Relaxed structures from a DFT study of a Si dangling bond (backed by two N and one O) near the interface of Si2N2O on Si(001)

They can include metastable forms and reference structures, such as a clean host or a free molecule. Learned potentials proposed many of the starting structures, and made any amorphous part.

A reaction's end (H10N50O25Si161), relaxed in HSE06:
246
Lattice="11.5491 0 0 0 11.5491 0 -0.0578 0.2343 28.0609" pbc="T T T"
O 7.341 7.471 0.107
N 11.329 0.2 0.171
N 3.509 3.3 0.373
Si 9.508 3.886 0.734
Si 6.546 11.475 0.681
Si 1.381 0.307 0.897
Si 5.103 3.669 0.947
Si 5.879 7.614 0.869
Si 1.364 7.739 0.911
Si 9.706 0.078 0.985
Si 10.478 7.784 1.014
Si 2.085 3.993 1.148
Si 1.894 9.782 2.045
Si 5.821 1.786 2.13
Si 9.626 5.845 2.096
Si 5.96 9.63 2.102
Si 5.584 5.692 2.196
Si 9.535 2.038 2.259
Si 9.759 9.658 2.262
Si 1.676 2.059 2.418
Si 1.924 5.955 2.37
Si 3.896 9.74 3.382
Si 3.809 1.893 3.494
Si 7.644 5.794 3.455
Si 7.634 1.97 3.604
Si 11.478 5.754 3.607
Si 7.785 9.599 3.574
Si 0.094 9.727 3.625
Si 3.826 5.91 3.699
Si 11.366 2.021 3.752
Si 3.835 3.86 4.873
Si 7.675 3.92 4.906
Si 7.683 7.685 4.918
Si 11.535 7.745 4.922
Si 3.866 7.88 4.92
Si 3.828 11.573 4.894
Si 7.701 11.56 4.918
Si 11.515 0.055 5.02
Si 11.48 3.927 5.057
Si 1.927 0.053 6.304
Si 1.932 3.876 6.276
Si 5.745 3.919 6.254
Si 9.545 3.919 6.344
Si 9.605 7.731 6.302
Si 1.925 7.769 6.277
Si 5.769 7.785 6.304
Si 5.759 11.591 6.261
Si 9.581 11.576 6.341
Si 5.763 1.992 7.613
Si 1.941 5.81 7.615
Si 5.736 5.824 7.641
Si 1.924 1.98 7.657
Si 9.582 1.977 7.671
Si 9.588 5.824 7.696
Si 1.899 9.681 7.662
Si 5.764 9.706 7.668
Si 9.578 9.657 7.69
Si -0.018 1.985 9
Si 3.849 2.008 8.997
Si 7.658 1.99 9.018
Si 0.013 5.784 8.986
Si 3.824 5.802 9.017
Si 7.65 5.817 9.032
Si -0.018 9.674 9.025
Si 3.83 9.699 9.024
Si 7.659 9.704 9.059
Si 0.007 7.705 10.325
Si 3.826 7.739 10.334
Si 3.838 0.112 10.367
Si 7.661 0.102 10.411
Si -0.003 3.883 10.401
Si 3.818 3.889 10.419
Si 7.662 3.886 10.417
Si 7.645 7.748 10.363
Si -0.016 11.627 10.366
Si 9.616 7.713 11.639
Si 1.915 0.15 11.723
Si 1.919 7.743 11.697
Si 5.72 7.713 11.711
Si 9.616 11.64 11.73
Si 5.728 0.115 11.774
Si 1.896 3.883 11.818
Si 5.734 3.868 11.794
Si 9.614 3.878 11.765
Si 9.629 9.64 12.949
Si 1.91 9.729 12.952
Si 5.695 9.665 12.988
Si 5.746 5.804 13.115
Si 9.576 5.845 13.061
Si 1.923 5.856 13.118
Si 9.658 1.967 13.18
Si 1.891 1.981 13.262
Si 5.72 1.997 13.256
Si 7.669 9.535 14.202
Si 3.774 9.682 14.341
Si 0.005 9.815 14.278
Si 11.494 5.978 14.393
Si 7.733 1.931 14.526
Si 3.852 5.785 14.512
Si 7.676 5.769 14.467
Si -0.031 2.025 14.692
Si 3.789 1.968 14.709
Si 7.658 11.359 15.592
Si 7.598 7.744 15.727
Si 3.776 7.789 15.722
Si -0.017 7.988 15.665
Si 7.815 3.883 15.9
Si 0 4.175 15.852
Si 3.796 11.422 15.914
Si 11.441 11.48 15.942
Si 3.809 3.984 16.085
Si 9.555 8.231 16.895
Si 5.848 10.672 16.896
Si 1.854 7.849 17.086
Si 5.654 8.157 17.06
Si 5.898 3.646 17.232
Si 9.366 11.12 17.162
Si 9.728 4.423 17.31
Si 1.801 4.623 17.328
Si 1.828 11.085 17.266
O 9.287 0.999 18.01
N 1.695 6.284 18.026
N 1.906 9.427 17.986
N 9.108 9.592 18.04
N 6.09 2.173 18.266
H 10.037 3.363 18.29
Si 9.773 6.592 18.441
O 5.325 7.235 18.419
O 1.497 3.479 18.486
N 1.936 0.637 18.614
N 6.304 4.666 18.629
Si 6.16 0.476 18.729
N 8.261 7.166 19.06
Si 1.727 2.186 19.426
Si 5.497 5.952 19.42
Si 8.847 1.44 19.495
Si 6.639 3.239 19.514
Si 8.306 8.852 19.463
N 11.034 7.051 19.613
N 4.863 11.197 19.604
Si 3.321 0.325 19.714
Si 1.12 6.541 19.676
Si 1.669 9.435 19.691
N 7.498 0.458 19.88
H 7.899 6.677 19.87
O 6.821 9.377 19.928
N 3.367 2.031 19.972
N 8.237 2.994 19.983
N 4.103 5.112 19.996
O 0.099 9.645 20.052
N 2.116 7.887 20.339
O 10.119 1.144 20.451
N 2.542 10.603 20.614
Si 4.112 3.396 20.662
Si 10.852 8.388 20.713
Si 5.517 9.996 20.749
O 5.7 3.098 20.845
N 1.333 5.299 20.784
O 6.266 6.451 20.823
N 0.798 2.474 20.937
N 9.237 8.794 20.923
Si 2.992 5.455 21.24
H 9.581 5.812 21.294
N 4.736 8.571 21.433
Si 7.495 0.306 21.596
Si 10.842 2.037 21.599
Si 8.419 3.222 21.701
H 8.979 6.053 21.655
O 10.03 3.451 21.807
Si 1.334 3.883 21.789
Si 3.086 8.111 21.804
N 3.05 3.862 21.875
N 6.026 11.112 21.994
Si 5.91 7.425 22.103
H 7.642 4.354 22.176
O -0.046 8.138 22.184
Si 2.429 10.754 22.287
N 8.71 10.948 22.345
N 8.036 1.728 22.498
N 3.072 6.562 22.512
Si 8.691 9.267 22.473
N 7.183 8.435 22.736
O 1.086 11.412 22.839
O 3.617 11.696 22.75
N 2.586 9.23 22.985
Si 5.139 0.302 23.232
N 10.753 1.386 23.217
Si 9.139 0.683 23.412
N 5.165 2.012 23.394
H 6.039 2.516 23.418
N 0.798 4.241 23.439
N 5.388 6.367 23.472
H 6.823 8.742 23.639
Si 11.094 8.045 23.75
Si 0.815 1.064 23.893
O 7.95 6.03 23.896
N 9.736 9.105 23.911
N 2.193 2.113 23.965
Si 3.779 5.953 23.99
N 10.529 6.479 23.988
Si 3.866 2.584 24.306
N 3.491 4.296 24.441
Si 11.314 5.074 24.438
Si 6.525 5.953 24.63
Si 2.189 9.327 24.641
Si 1.886 3.668 24.68
N 0.879 8.184 24.843
N 5.419 11.338 24.828
Si 9.207 5.913 24.861
H 1.759 10.661 24.937
N 8.529 11.547 24.914
N 9.877 4.328 25.041
H 5.215 10.398 25.137
O 6.545 4.464 25.266
Si 9.212 10.014 25.279
N 3.21 6.772 25.405
O 0.566 0.686 25.453
O 3.444 9.279 25.741
O 6.433 7.111 25.777
N 0.697 5.489 25.872
Si 1.515 6.955 25.872
N 4.127 2.056 25.974
Si 5.424 0.963 26.074
N 6.871 1.938 26.15
O 8.093 9.165 26.11
N 9.798 1.713 26.334
N 1.639 3.211 26.345
O 8.9 6.652 26.274
O 10.417 10.465 26.282
Si 8.262 0.959 26.377
Si 10.979 0.45 26.545
Si 9.769 3.405 26.465
Si 6.885 3.6 26.62
Si 7.696 7.69 26.615
Si 3.542 7.928 26.652
Si 2.945 2.407 27.154
Si 0.807 4.388 27.266
N 8.381 3.852 27.385
N 1.982 7.645 27.392
O 5.453 11.656 27.469
O 5.801 4.196 27.617
N 10.797 3.959 27.71
O 4.7 8.001 27.74
H 10.012 8.156 27.666
O 2.408 0.99 27.8
N 8.144 0.27 28.012
